Relaxed point defects in CaAs (P-62m)

Each is one defect in a periodic cell, named by the atoms that it adds and removes. Nearby atoms may have rearranged, and its site needn't be the most stable one. Unless it was free, the lattice is the bulk crystal's, which may come from another functional.

One Ca vacancy (As24Ca23, charge -2), relaxed in r2SCAN+rVV10:
47
Lattice="-3.9154 6.7817 -5.8843 3.9154 -6.7817 -5.8843 -11.7462 -6.7817 0" pbc="T T T"
As -7.778 -4.376 -10.549
As -3.868 -2.211 -10.542
As -11.736 -6.768 -10.055
Ca -6.788 -6.796 -8.977
Ca -10.302 -9.111 -8.935
Ca -10.324 -4.451 -8.905
Ca -2.525 -4.365 -8.844
Ca -6.467 -2.395 -8.842
Ca -2.76 0.021 -8.847
As -3.922 -6.744 -7.653
As -0.059 -0.054 -7.627
As -7.851 0.008 -7.59
As -7.87 -8.988 -7.137
As -7.833 -4.633 -7.143
As -0.006 -4.503 -7.127
As -11.647 -2.409 -7.126
As -3.956 -2.285 -7.123
As -3.907 2.257 -7.121
Ca -9.029 -11.437 -5.893
Ca -5.153 -8.827 -5.887
Ca -9.381 -6.799 -5.886
Ca -1.495 -6.769 -5.889
Ca -12.914 -4.725 -5.887
Ca -5.172 -4.713 -5.889
Ca -9.031 -2.226 -5.891
Ca -1.229 -2.115 -5.887
Ca -5.393 0.002 -5.892
Ca -9.057 2.184 -5.889
Ca -5.071 4.716 -5.896
As -0.005 -4.503 -4.654
As -11.647 -2.408 -4.655
As -3.957 -2.284 -4.657
As -3.909 2.256 -4.659
As -7.872 -8.99 -4.644
As -7.832 -4.632 -4.637
As -0.06 -0.055 -4.153
As -7.85 0.008 -4.19
As -3.922 -6.743 -4.127
Ca -10.326 -4.455 -2.879
Ca -2.524 -4.363 -2.934
Ca -6.467 -2.395 -2.939
Ca -2.756 0.019 -2.932
Ca -10.305 -9.108 -2.846
Ca -6.788 -6.797 -2.808
As -11.733 -6.767 -1.725
As -7.778 -4.375 -1.232
As -3.87 -2.21 -1.238

One Ca vacancy (As24Ca23, charge -1, atomic moments summing to 0.5 μB), relaxed in r2SCAN+rVV10:
47
Lattice="-3.9154 6.7817 -5.8843 3.9154 -6.7817 -5.8843 -11.7462 -6.7817 0" pbc="T T T"
As -7.764 -4.392 -10.555
As -3.872 -2.211 -10.546
As -11.734 -6.784 -10.048
Ca -6.76 -6.785 -8.953
Ca -10.323 -9.144 -8.911
Ca -10.301 -4.467 -8.926
Ca -2.782 0.015 -8.85
Ca -2.532 -4.354 -8.837
Ca -6.453 -2.39 -8.841
As -3.923 -6.742 -7.652
As -7.838 0.009 -7.599
As -0.057 -0.041 -7.635
As -7.861 -9.006 -7.127
As -7.856 -4.608 -7.134
As 0.001 -4.503 -7.123
As -11.677 -2.381 -7.1
As -3.946 -2.281 -7.121
As -3.92 2.249 -7.119
Ca -9.026 -11.451 -5.888
Ca -5.14 -8.828 -5.899
Ca -9.388 -6.786 -5.897
Ca -1.493 -6.771 -5.892
Ca -5.168 -4.702 -5.895
Ca -9.022 -2.17 -5.897
Ca -1.23 -2.119 -5.891
Ca -5.393 -0.011 -5.891
Ca -1.21 2.06 -5.892
Ca -9.04 2.176 -5.899
Ca -5.077 4.704 -5.887
As -7.856 -9.003 -4.653
As -0.001 -4.502 -4.657
As -11.675 -2.381 -4.678
As -3.948 -2.283 -4.658
As -3.921 2.248 -4.66
As -7.856 -4.609 -4.645
As -7.841 0.008 -4.183
As -3.925 -6.743 -4.131
As -0.054 -0.039 -4.148
Ca -10.321 -9.146 -2.871
Ca -2.534 -4.354 -2.937
Ca -6.451 -2.391 -2.926
Ca -2.782 0.015 -2.932
Ca -6.757 -6.785 -2.814
Ca -10.3 -4.464 -2.848
As -11.735 -6.785 -1.733
As -7.765 -4.394 -1.225
As -3.868 -2.209 -1.233

One As vacancy (As23Ca24, charge -1, atomic moments summing to 1 μB), relaxed in r2SCAN+rVV10:
47
Lattice="-3.9154 6.7817 -5.8843 3.9154 -6.7817 -5.8843 -11.7462 -6.7817 0" pbc="T T T"
As -3.926 -2.239 -10.525
As -7.859 -4.488 -10.437
As -11.744 -6.701 -10.053
Ca -6.692 -6.765 -8.822
Ca -10.264 -4.466 -8.772
Ca -2.519 -4.381 -8.827
Ca -6.461 -2.413 -8.812
Ca 1.374 -2.397 -8.823
Ca -2.799 0.042 -8.819
As -3.894 -6.781 -7.626
As -7.817 0.011 -7.594
As -0.012 0.016 -7.616
As -11.751 -2.259 -7.367
As -7.814 -4.539 -7.204
As -0.004 -4.521 -7.246
As -3.941 2.246 -7.175
As -7.827 -9.05 -7.079
As -3.916 -2.267 -7.119
Ca -5.068 -8.933 -5.952
Ca 2.598 -4.695 -5.972
Ca -9.27 -6.738 -5.925
Ca -1.44 -6.718 -5.894
Ca -5.187 -4.678 -5.891
Ca -9.042 -2.191 -5.895
Ca -1.193 -2.185 -5.904
Ca -13.172 0.037 -5.904
Ca -5.351 0.04 -5.869
Ca -9.11 2.144 -5.856
Ca -1.281 2.132 -5.887
Ca -5.127 4.613 -5.852
As -3.908 -2.283 -4.655
As -7.836 -4.573 -4.552
As 0.025 -4.515 -4.573
As -11.747 -2.262 -4.614
As -3.911 2.265 -4.531
As -11.699 -6.824 -4.168
As -7.844 -0.019 -4.172
As -3.959 -6.808 -4.149
Ca -6.441 -2.422 -2.961
Ca -2.791 -0.011 -2.959
Ca -6.63 -6.633 -2.852
Ca -10.337 -4.391 -2.931
Ca -2.505 -4.383 -2.935
Ca 1.219 -2.461 -2.866
As -0.016 -0.026 -1.732
As -7.833 -4.497 -1.318
As -3.921 -2.252 -1.224

One As vacancy (As23Ca24, charge -3), loosely relaxed in r2SCAN+rVV10:
47
Lattice="-3.9154 6.7817 -5.8843 3.9154 -6.7817 -5.8843 -11.7462 -6.7817 0" pbc="T T T"
As -3.923 -2.24 -10.539
As -7.849 -4.504 -10.301
As -11.744 -6.709 -10.062
Ca -10.345 -9.16 -8.808
Ca -6.693 -6.794 -8.81
Ca -10.291 -4.459 -8.782
Ca -2.54 -4.382 -8.838
Ca -6.449 -2.4 -8.819
Ca -2.792 0.026 -8.816
As -3.897 -6.784 -7.618
As -7.816 0.009 -7.59
As -0.01 0.015 -7.609
As -7.814 -4.525 -7.352
As -0.009 -4.522 -7.405
As -11.752 -2.256 -7.343
As -3.936 2.244 -7.307
As -3.915 -2.27 -7.115
As -7.827 -9.046 -6.959
Ca 2.47 -4.718 -5.971
Ca -4.985 -9.028 -5.948
Ca -9.233 -6.611 -5.93
Ca -1.381 -6.628 -5.903
Ca -5.297 -4.672 -5.889
Ca -8.982 -2.277 -5.893
Ca -1.14 -2.283 -5.91
Ca -13.123 0.135 -5.904
Ca -5.298 0.125 -5.872
Ca -9.212 2.144 -5.862
Ca -1.385 2.125 -5.892
Ca -5.08 4.521 -5.858
As -3.905 -2.283 -4.665
As -11.749 -2.263 -4.649
As -7.843 -4.556 -4.414
As 0.015 -4.52 -4.432
As -3.906 2.267 -4.4
As -11.703 -6.818 -4.176
As -3.955 -6.806 -4.162
As -7.845 -0.02 -4.181
Ca -6.434 -2.412 -2.965
Ca -2.779 -0.025 -2.964
Ca -6.621 -6.659 -2.869
Ca -10.367 -4.372 -2.913
Ca -2.513 -4.387 -2.936
Ca 1.232 -2.44 -2.87
As -0.016 -0.021 -1.723
As -7.832 -4.509 -1.462
As -3.92 -2.254 -1.224

One interstitial Ca atom (As24Ca25, charge +2), relaxed in r2SCAN+rVV10:
49
Lattice="-3.9154 6.7817 -5.8843 3.9154 -6.7817 -5.8843 -11.7462 -6.7817 0" pbc="T T T"
As -7.831 -4.558 -10.511
As -3.883 -2.268 -10.52
As -11.669 -6.738 -10.046
Ca -9.063 -6.736 -8.823
Ca -6.215 -6.736 -8.831
Ca -2.479 -4.355 -8.828
Ca -10.517 -4.051 -8.826
Ca 1.212 -2.648 -8.832
Ca -6.427 -2.4 -8.829
Ca -2.777 -0.007 -8.829
As -3.703 -6.782 -7.602
As -11.672 -6.744 -7.61
As -7.848 -0.014 -7.617
As -7.837 -8.916 -7.159
As -3.892 2.268 -7.159
As -7.853 -4.547 -7.144
As -0.015 -4.544 -7.064
As -3.89 -2.276 -7.137
As -11.79 -2.156 -7.069
Ca -13.295 0.077 -6.099
Ca -9.062 -11.384 -5.889
Ca -5.093 -8.866 -5.883
Ca -5.096 -4.674 -5.881
Ca -12.98 -4.609 -5.881
Ca -9.019 -2.08 -5.884
Ca -1.221 -2.117 -5.856
Ca -5.335 -0.024 -5.947
Ca -9 2.11 -5.89
Ca -5.133 4.667 -5.917
Ca -1.418 -6.801 -5.826
Ca -9.382 -6.706 -5.667
As -7.862 -8.933 -4.701
As -7.842 -4.481 -4.669
As -3.894 -2.288 -4.672
As -3.936 2.233 -4.709
As 0.028 -4.509 -4.613
As -11.769 -2.143 -4.61
As -3.931 -6.794 -4.156
As -7.617 -0.001 -4.169
As -0.112 0.065 -4.149
Ca -6.668 -6.714 -2.946
Ca -2.532 -4.383 -2.945
Ca -10.395 -4.298 -2.946
Ca -6.359 -2.419 -2.945
Ca 1.321 -2.358 -2.943
Ca -2.855 -0.016 -2.944
As -0.109 0.069 -1.737
As -7.826 -4.488 -1.217
As -3.889 -2.281 -1.217

One interstitial Ca atom (As24Ca25, charge +1, atomic moments summing to 0.5 μB), relaxed in r2SCAN+rVV10:
49
Lattice="-3.9154 6.7817 -5.8843 3.9154 -6.7817 -5.8843 -11.7462 -6.7817 0" pbc="T T T"
As -7.847 -4.545 -10.506
As -3.886 -2.275 -10.523
As -11.684 -6.751 -10.048
Ca -6.248 -6.773 -8.828
Ca -9.068 -6.74 -8.827
Ca -2.473 -4.355 -8.828
Ca -10.506 -4.053 -8.828
Ca 1.264 -2.648 -8.829
Ca -6.44 -2.406 -8.827
Ca -2.764 -0.001 -8.828
As -11.685 -6.753 -7.608
As -3.722 -6.781 -7.601
As -7.84 -0.014 -7.615
As -7.857 -8.905 -7.233
As -11.789 -2.155 -7.16
As -3.882 2.269 -7.153
As -7.852 -4.543 -7.149
As -0.008 -4.549 -7.07
As -3.887 -2.277 -7.133
Ca -13.256 0.035 -6.105
Ca -9.026 -11.334 -5.887
Ca -5.17 -8.871 -5.883
Ca -5.113 -4.677 -5.88
Ca -12.941 -4.553 -5.885
Ca -9.087 -2.088 -5.89
Ca -1.206 -2.111 -5.857
Ca -5.338 -0.023 -5.943
Ca -9.025 2.105 -5.892
Ca -5.12 4.671 -5.915
Ca -1.422 -6.804 -5.829
Ca -9.342 -6.747 -5.666
As -7.842 -4.478 -4.663
As -3.891 -2.287 -4.668
As -3.924 2.233 -4.702
As -7.872 -8.936 -4.612
As 0.033 -4.511 -4.619
As -11.773 -2.123 -4.539
As -3.925 -6.796 -4.157
As -7.637 0.001 -4.17
As -0.095 0.075 -4.151
Ca -10.379 -9.136 -2.944
Ca -6.694 -6.742 -2.943
Ca -2.521 -4.388 -2.944
Ca -10.407 -4.275 -2.943
Ca -6.377 -2.423 -2.943
Ca -2.835 -0.01 -2.944
As -0.094 0.075 -1.736
As -7.838 -4.479 -1.224
As -3.889 -2.285 -1.219

One interstitial As atom (As25Ca24, charge +1), loosely relaxed in r2SCAN+rVV10:
49
Lattice="-3.9154 6.7817 -5.8843 3.9154 -6.7817 -5.8843 -11.7462 -6.7817 0" pbc="T T T"
As -7.779 -4.405 -10.618
As -3.854 -2.264 -10.551
As -11.709 -6.832 -10.047
As -9.48 -7.244 -8.825
Ca -6.631 -6.61 -8.841
Ca -2.532 -4.398 -8.836
Ca -10.213 -4.32 -8.83
Ca 1.195 -2.892 -8.829
Ca -6.419 -2.38 -8.838
Ca -2.843 -0.063 -8.831
As -11.706 -6.835 -7.615
As -3.914 -6.754 -7.621
As -7.835 0.007 -7.626
As -11.724 -2.224 -7.193
As -3.894 2.211 -7.184
As -7.928 -8.97 -7.083
As -3.856 -2.267 -7.118
As -0.065 -4.652 -7.039
As -7.774 -4.405 -7.048
Ca -13.153 0.106 -5.993
Ca -5.102 4.609 -5.96
Ca -9.056 -11.397 -5.864
Ca -5.153 -8.831 -5.902
Ca -1.51 -6.85 -5.859
Ca -5.107 -4.651 -5.862
Ca -12.968 -4.617 -5.928
Ca -9.067 -2.05 -5.867
Ca -5.427 -0.069 -5.922
Ca -9.023 2.13 -5.904
Ca -9.234 -6.672 -5.781
Ca -1.187 -2.174 -5.83
As -3.883 -2.27 -4.659
As -11.847 -2.192 -4.703
As -3.976 2.13 -4.744
As -7.814 -9.011 -4.591
As 0.024 -4.569 -4.599
As -7.814 -4.426 -4.596
As -3.914 -6.776 -4.157
As -11.782 -6.712 -4.164
As -7.827 0.029 -4.161
Ca -6.662 -6.73 -2.963
Ca -2.538 -4.401 -2.952
Ca -10.384 -4.267 -2.953
Ca -6.414 -2.342 -2.959
Ca -10.351 -9.144 -2.938
Ca -2.802 -0.031 -2.945
As -11.782 -6.708 -1.731
As -7.812 -4.428 -1.301
As -3.889 -2.274 -1.242

One interstitial As atom (As25Ca24, charge -1), loosely relaxed in r2SCAN+rVV10:
49
Lattice="-3.9154 6.7817 -5.8843 3.9154 -6.7817 -5.8843 -11.7462 -6.7817 0" pbc="T T T"
As -7.779 -4.52 -10.581
As -3.987 -2.335 -10.585
As -0.034 0.014 -10.425
Ca -6.701 -6.76 -8.823
Ca -10.142 -4.355 -8.825
Ca -2.589 -4.383 -8.824
Ca -6.448 -2.449 -8.824
Ca 1.255 -2.227 -8.826
Ca -2.963 -0.216 -8.827
As -0.963 1.584 -8.827
As -3.939 -6.792 -7.617
As -7.817 -0.064 -7.615
As -7.855 -8.995 -7.185
As -0.071 -4.501 -7.189
As -0.036 0.013 -7.228
As -7.781 -4.52 -7.072
As -11.721 -2.278 -7.059
As -3.987 -2.334 -7.068
As -3.945 2.203 -7.057
Ca 2.637 -4.61 -5.992
Ca -5.152 -8.926 -5.938
Ca -1.48 -6.805 -5.936
Ca -13.187 0.011 -5.945
Ca -9.049 2.058 -5.94
Ca -5.202 4.619 -5.939
Ca -9.272 -6.772 -5.827
Ca -5.135 -4.724 -5.835
Ca -1.287 -2.164 -5.83
Ca -9.069 -2.144 -5.837
Ca -5.396 -0.025 -5.835
Ca -1.28 2.171 -5.777
As -7.803 -9.059 -4.71
As -0.03 -4.578 -4.712
As -7.828 -4.527 -4.606
As -3.954 -2.294 -4.603
As -11.77 -2.212 -4.583
As -3.988 2.28 -4.579
As -0.009 -0.034 -4.286
As -3.902 -6.846 -4.155
As -7.856 -0.01 -4.153
Ca -6.687 -6.844 -2.939
Ca -10.459 -4.471 -2.94
Ca -2.51 -4.439 -2.941
Ca -6.473 -2.408 -2.94
Ca 1.385 -2.441 -2.943
Ca -2.684 0.02 -2.942
As -0.009 -0.034 -1.599
As -7.827 -4.527 -1.278
As -3.952 -2.292 -1.281

One interstitial As atom (As25Ca24, charge -3), loosely relaxed in r2SCAN+rVV10:
49
Lattice="-3.9154 6.7817 -5.8843 3.9154 -6.7817 -5.8843 -11.7462 -6.7817 0" pbc="T T T"
As -3.929 -2.291 -10.555
As -7.684 -4.522 -10.509
As -0.174 -0.012 -10.054
Ca -10.342 -9.078 -8.831
Ca -6.404 -6.894 -8.825
As -8.869 -5.801 -8.826
Ca -2.482 -4.344 -8.83
Ca -11.005 -4.239 -8.829
Ca -6.419 -2.421 -8.826
Ca -2.889 0.002 -8.832
As -3.752 -6.787 -7.598
As -7.819 -0.059 -7.608
As -0.177 -0.013 -7.602
As 0.027 -4.484 -7.386
As -3.924 2.274 -7.343
As -7.807 -9.049 -7.127
As -7.684 -4.521 -7.145
As -3.926 -2.289 -7.102
As -11.814 -2.189 -7.068
Ca -9.048 2.072 -5.954
Ca -5.079 -9.019 -5.92
Ca -9.269 -6.659 -5.893
Ca -1.316 -6.631 -5.897
Ca 2.486 -4.652 -5.924
Ca -1.148 -2.272 -5.891
Ca -8.995 -2.236 -5.857
Ca -13.184 0.123 -5.879
Ca -5.232 0.151 -5.87
Ca -5.064 4.509 -5.874
Ca -5.131 -4.709 -5.823
Ca -1.43 2.129 -5.839
As -7.896 -8.968 -4.704
As -3.876 -2.267 -4.654
As -11.719 -2.265 -4.644
As -0.01 -4.508 -4.429
As -3.889 2.297 -4.386
As -7.801 -4.522 -4.35
As -11.738 -6.773 -4.172
As -3.907 -6.842 -4.165
As -7.67 -0.007 -4.174
Ca -6.666 -6.831 -2.94
Ca -10.392 -4.405 -2.943
Ca -2.49 -4.389 -2.945
Ca -6.345 -2.37 -2.942
Ca 1.318 -2.386 -2.947
Ca -2.76 0.016 -2.948
As -11.741 -6.775 -1.715
As -7.802 -4.521 -1.538
As -3.874 -2.265 -1.234

Ca in place of one As atom (As23Ca25, charge +1), relaxed in r2SCAN+rVV10:
48
Lattice="-3.9154 6.7817 -5.8843 3.9154 -6.7817 -5.8843 -11.7462 -6.7817 0" pbc="T T T"
As -3.877 -2.214 -10.58
As -7.793 -4.544 -10.526
Ca -0.787 1.095 -10.243
Ca 1.28 -2.325 -9.017
Ca -2.678 -4.354 -8.883
Ca -6.631 -6.739 -8.801
Ca -6.382 -2.44 -8.788
Ca -10.056 -4.19 -8.613
Ca -3.151 -0.187 -8.597
As -11.729 -6.741 -7.772
As -3.895 -6.799 -7.597
As -0.208 -4.461 -7.595
As -7.757 -0.057 -7.596
As -3.842 2.192 -7.271
As -7.742 -8.927 -7.158
As -11.694 -2.27 -7.109
As -7.749 -4.561 -7.006
As -3.957 -2.371 -7.001
Ca 2.225 -4.207 -6.55
Ca -1.331 -6.627 -5.958
Ca -13.006 0.003 -5.966
Ca -5.199 4.345 -6.031
Ca -5.06 -8.907 -5.891
Ca -1.129 -2.316 -5.877
Ca -1.334 2.048 -5.867
Ca -8.989 2.086 -5.909
Ca -9.332 -6.838 -5.837
Ca -5.086 -4.749 -5.793
Ca -8.991 -2.116 -5.795
Ca -5.336 0.053 -5.795
As -7.818 -9.368 -4.706
As -7.825 -4.608 -4.566
As -11.775 -2.291 -4.644
As -3.849 -2.334 -4.573
As 0.278 -4.675 -4.484
As -3.971 2.278 -4.489
As -3.82 -6.863 -4.144
As -7.837 -0.023 -4.138
As 0.006 -0.045 -3.924
Ca -2.388 -4.473 -2.979
Ca -6.601 -6.848 -2.935
Ca -10.338 -4.366 -2.899
Ca 1.416 -2.512 -2.897
Ca -6.413 -2.399 -2.919
Ca -2.844 -0.025 -2.949
As -3.942 -2.276 -1.263
As -0.07 0.093 -1.297
As -7.764 -4.513 -1.23

Ca in place of one As atom (As23Ca25, charge +3), relaxed in r2SCAN+rVV10:
48
Lattice="-3.9154 6.7817 -5.8843 3.9154 -6.7817 -5.8843 -11.7462 -6.7817 0" pbc="T T T"
As -7.982 -4.373 -10.531
As -3.946 -2.204 -10.514
As -11.769 -6.561 -10.072
Ca -6.657 -6.776 -8.868
Ca 1.358 -2.372 -8.862
Ca -2.549 -4.33 -8.845
Ca -6.425 -2.39 -8.78
Ca -2.854 0.039 -8.818
Ca -10.107 -4.68 -8.597
As -3.831 -6.709 -7.703
As -0.094 -0.01 -7.66
As -7.762 0.007 -7.563
As -11.734 -2.278 -7.45
As -0.066 -4.5 -7.164
As -7.822 -9.05 -7.128
As -7.697 -4.601 -7.067
As -3.923 -2.271 -7.112
As -4.001 2.213 -7.029
Ca -4.901 -8.757 -6.099
Ca 2.556 -4.839 -6.149
Ca -9.417 -6.728 -6.025
Ca -1.484 -6.755 -5.895
Ca -5.05 -4.707 -5.881
Ca -9.014 -2.173 -5.908
Ca -1.251 -2.125 -5.924
Ca -13.248 0.027 -5.936
Ca -1.25 2.089 -5.893
Ca -5.375 -0.038 -5.845
Ca -9.044 2.19 -5.82
Ca -5.187 4.689 -5.814
As 0.068 -4.472 -4.7
As -11.751 -2.255 -4.726
As -7.812 -4.722 -4.63
As -3.897 -2.305 -4.649
As -3.904 2.27 -4.591
Ca -7.718 -9.137 -4.348
As -11.642 -6.875 -4.18
As -7.867 -0.025 -4.22
As -4 -6.851 -4.104
Ca -10.344 -4.405 -2.971
Ca -6.389 -2.386 -2.981
Ca -2.819 -0.064 -2.972
Ca -2.554 -4.372 -2.897
Ca 0.99 -2.517 -2.755
Ca -6.5 -6.442 -2.671
As -0.022 -0.047 -1.771
As -7.859 -4.435 -1.203
As -3.934 -2.231 -1.211

Ca in place of one As atom (As23Ca25, charge -1), relaxed in r2SCAN+rVV10:
48
Lattice="-3.9154 6.7817 -5.8843 3.9154 -6.7817 -5.8843 -11.7462 -6.7817 0" pbc="T T T"
As -7.786 -4.587 -10.609
As -3.893 -2.34 -10.61
Ca 1.382 -2.397 -8.852
Ca -1.277 2.211 -8.871
Ca -6.642 -6.784 -8.846
Ca -2.552 -4.422 -8.846
Ca -9.989 -4.272 -8.76
Ca -6.401 -2.479 -8.835
Ca -3.054 -0.268 -8.765
As -11.731 -6.803 -7.78
As -3.88 -6.847 -7.624
As -7.767 -0.111 -7.629
As -7.805 -9.018 -7.431
As -0.036 -4.533 -7.428
As -3.79 2.209 -7.353
As -11.766 -2.396 -7.349
As -7.723 -4.56 -7.061
As -3.929 -2.369 -7.061
Ca 2.54 -4.397 -6.237
Ca -5.276 -8.978 -5.963
Ca -1.34 -6.705 -5.965
Ca -12.994 -0.161 -5.97
Ca -9.004 2.022 -5.956
Ca -5.119 4.387 -5.973
Ca -9.208 -6.95 -5.943
Ca -1.123 -2.279 -5.943
Ca -5.078 -4.765 -5.837
Ca -9.178 -2.177 -5.842
Ca -5.272 0.079 -5.844
Ca -1.305 2.257 -5.688
As -7.807 -4.605 -4.623
As -3.849 -2.317 -4.623
As -7.845 -9.218 -4.491
As 0.158 -4.601 -4.494
As -11.751 -2.247 -4.429
As -3.928 2.273 -4.429
As -3.842 -6.911 -4.187
As -7.797 -0.06 -4.18
As -0.031 0.055 -4.225
Ca -6.657 -6.939 -2.993
Ca -2.412 -4.487 -2.995
Ca -10.354 -4.394 -2.956
Ca -6.423 -2.445 -2.962
Ca -2.765 -0.012 -2.957
Ca 1.231 -2.135 -2.944
As -0.027 0.04 -1.513
As -7.787 -4.587 -1.293
As -3.893 -2.339 -1.294

Ca in place of one As atom (As23Ca25, charge -3), loosely relaxed in r2SCAN+rVV10:
48
Lattice="-3.9154 6.7817 -5.8843 3.9154 -6.7817 -5.8843 -11.7462 -6.7817 0" pbc="T T T"
As -3.941 -2.25 -10.598
As -7.743 -4.469 -10.395
As -11.774 -6.57 -10.343
Ca -2.56 -4.359 -8.87
Ca -6.566 -6.602 -8.811
Ca -10.022 -4.639 -8.794
Ca -6.437 -2.4 -8.828
Ca 1.171 -2.097 -8.837
Ca -2.811 -0.238 -8.825
Ca -1.324 2.247 -8.808
As -11.749 -2.253 -7.669
As -3.82 -6.773 -7.641
As -7.756 0.019 -7.616
As -0.032 -4.424 -7.468
As -11.803 -6.633 -7.359
As -7.804 -8.942 -7.332
As -7.72 -4.468 -7.267
As -3.811 2.296 -7.301
As -3.924 -2.293 -7.093
Ca 2.487 -4.536 -6.207
Ca -4.959 -9.027 -6.027
Ca -1.298 -6.569 -5.954
Ca -9.234 -6.605 -5.93
Ca -5.22 -4.662 -5.859
Ca -9.086 -2.263 -5.874
Ca -1.131 -2.196 -5.918
Ca -13.052 0.075 -5.932
Ca -5.233 0.162 -5.864
Ca -9.147 2.151 -5.943
Ca -5.077 4.623 -5.868
Ca -13.05 -4.441 -5.645
As -3.855 -2.25 -4.647
As 0.139 -4.448 -4.455
As -11.751 -6.685 -4.437
As -7.81 -4.538 -4.413
As -3.921 2.356 -4.408
As -3.869 -6.783 -4.194
As -11.735 -2.175 -4.192
As -7.78 -0.012 -4.214
Ca -6.389 -2.391 -2.994
Ca -2.613 0.064 -2.991
Ca -6.548 -6.65 -2.921
Ca -10.361 -4.559 -2.922
Ca -2.422 -4.369 -2.946
Ca 0.949 -2.017 -2.869
As -11.777 -6.658 -1.459
As -7.788 -4.514 -1.522
As -3.868 -2.213 -1.279

As in place of one Ca atom (As25Ca23, charge +1), relaxed in r2SCAN+rVV10:
48
Lattice="-3.9154 6.7817 -5.8843 3.9154 -6.7817 -5.8843 -11.7462 -6.7817 0" pbc="T T T"
As -3.829 -2.242 -10.542
As -7.682 -4.406 -10.433
As -11.257 -6.819 -10.136
Ca -10.297 -9.19 -8.77
Ca -6.721 -6.8 -8.815
Ca -10.245 -4.49 -8.848
Ca -2.487 -4.407 -8.836
Ca -6.403 -2.328 -8.813
Ca -2.699 -0.005 -8.798
As -3.9 -6.856 -7.614
As -7.881 0.019 -7.613
As -11.729 -6.756 -7.504
As -3.899 -2.281 -7.152
As 0.109 -4.608 -7.136
As -3.953 2.27 -7.144
As -7.789 -9.066 -7.045
As -7.838 -4.471 -7.044
As -12.146 -1.897 -6.878
As -13.742 -0.007 -6.391
Ca -1.182 -2.211 -5.954
Ca -8.927 -11.528 -5.866
Ca -9.261 -6.795 -5.877
Ca -1.451 -6.813 -5.878
Ca -5.117 -4.689 -5.901
Ca -5.395 0.002 -5.925
Ca -1.271 2.166 -5.904
Ca -5.047 4.712 -5.876
Ca -5.125 -8.915 -5.84
Ca -9.058 -2.072 -5.835
Ca -8.998 2.107 -5.833
As 0.094 -4.611 -4.677
As -3.888 -2.275 -4.7
As -3.944 2.281 -4.672
As -7.794 -4.494 -4.557
As -11.678 -2.357 -4.572
As -7.782 -9.096 -4.547
As -0.028 -0.028 -4.438
As -3.921 -6.75 -4.151
As -7.805 -0.009 -4.147
Ca 1.325 -2.445 -3.061
Ca -2.81 -0.02 -3.05
Ca -10.397 -4.417 -3.016
Ca -2.514 -4.378 -2.958
Ca -6.351 -2.344 -3.009
Ca -6.694 -6.777 -2.921
As -0.022 -0.023 -1.925
As -3.889 -2.282 -1.235
As -8.207 -4.886 -0.959

As in place of one Ca atom (As25Ca23, charge -1), loosely relaxed in r2SCAN+rVV10:
48
Lattice="-3.9154 6.7817 -5.8843 3.9154 -6.7817 -5.8843 -11.7462 -6.7817 0" pbc="T T T"
As -3.904 -2.251 -10.578
As -7.754 -4.304 -10.464
As -11.679 -6.765 -10.021
Ca -10.305 -4.485 -8.916
Ca -2.502 -4.348 -8.869
Ca -2.717 0.064 -8.857
Ca -10.36 -9.111 -8.828
Ca -6.719 -6.678 -8.805
Ca -6.423 -2.327 -8.82
As -3.929 -6.8 -7.646
As -11.755 -6.732 -7.574
As -11.681 -2.316 -7.628
As -7.81 0.056 -7.642
As -7.797 -9.028 -7.283
As -3.898 -2.219 -7.172
As -0.003 -4.513 -7.143
As -3.874 2.313 -7.145
As -7.846 -4.44 -7.041
Ca -5.366 0.074 -5.952
Ca -8.976 -11.375 -5.904
Ca -5.271 -8.846 -5.851
Ca -9.251 -6.836 -5.877
Ca -1.47 -6.771 -5.903
Ca -5.128 -4.626 -5.897
Ca -12.86 -4.474 -5.908
Ca -9.278 -2.068 -5.902
Ca -1.186 -2.075 -5.927
As -12.957 -1.162 -5.907
Ca -9.111 2.097 -5.893
Ca -5.075 4.738 -5.904
As 0.003 -4.511 -4.683
As -3.881 -2.199 -4.716
As -3.891 2.317 -4.687
As -7.837 -9.032 -4.526
As -7.82 -4.423 -4.505
As -0.058 0.06 -4.251
As -3.899 -6.726 -4.185
As -11.643 -2.277 -4.189
As -7.855 0.05 -4.196
Ca -6.36 -2.224 -3.098
Ca -10.4 -9.097 -2.986
Ca -6.649 -6.763 -3.001
Ca -2.497 -4.324 -2.96
Ca -2.787 0.057 -2.999
Ca -10.313 -4.575 -2.799
As -0.109 -0.023 -1.817
As -3.988 -2.297 -1.267
As -8.152 -5.657 -0.676

As in place of one Ca atom (As25Ca23, charge -3), relaxed in r2SCAN+rVV10:
48
Lattice="-3.9154 6.7817 -5.8843 3.9154 -6.7817 -5.8843 -11.7462 -6.7817 0" pbc="T T T"
As -7.848 -4.452 -10.616
As -3.895 -2.269 -10.518
As -0.01 -0.007 -10.048
Ca -10.252 -9.119 -8.833
As -7.591 -7.426 -8.834
Ca -10.248 -4.433 -8.833
Ca -2.432 -4.397 -8.833
Ca -6.543 -2.42 -8.832
Ca -2.754 0.002 -8.835
As -3.708 -6.748 -7.62
As -7.883 0.024 -7.603
As -0.01 -0.007 -7.617
As -11.722 -2.238 -7.438
As -7.877 -9.151 -7.142
As 0.058 -4.514 -7.109
As -3.895 -2.268 -7.147
As -3.895 2.265 -7.144
As -7.849 -4.453 -7.049
Ca -5.274 -8.805 -5.961
Ca -5.174 -4.71 -5.987
Ca -12.907 -4.593 -5.963
Ca -9.159 -6.831 -5.928
Ca -1.443 -6.786 -5.887
Ca -1.167 -2.103 -5.894
Ca -13.074 -0.049 -5.85
Ca -5.359 -0.005 -5.892
Ca -5.083 4.679 -5.884
Ca -8.991 -11.373 -5.815
Ca -9.189 -2.023 -5.82
Ca -9.089 2.071 -5.794
As -3.86 -2.283 -4.682
As -3.858 2.266 -4.671
As 0.019 -4.516 -4.636
As -7.84 -4.408 -4.598
As -11.792 -2.372 -4.639
As -7.805 -9.02 -4.341
As -3.968 -6.758 -4.177
As -11.718 -6.745 -4.17
As -7.624 0.033 -4.16
Ca -10.347 -9.124 -2.95
Ca -6.705 -6.691 -2.947
Ca -2.546 -4.391 -2.948
Ca -10.361 -4.316 -2.947
Ca -6.393 -2.356 -2.948
Ca -2.732 0.018 -2.948
As -11.718 -6.746 -1.725
As -7.839 -4.408 -1.297
As -3.859 -2.282 -1.214
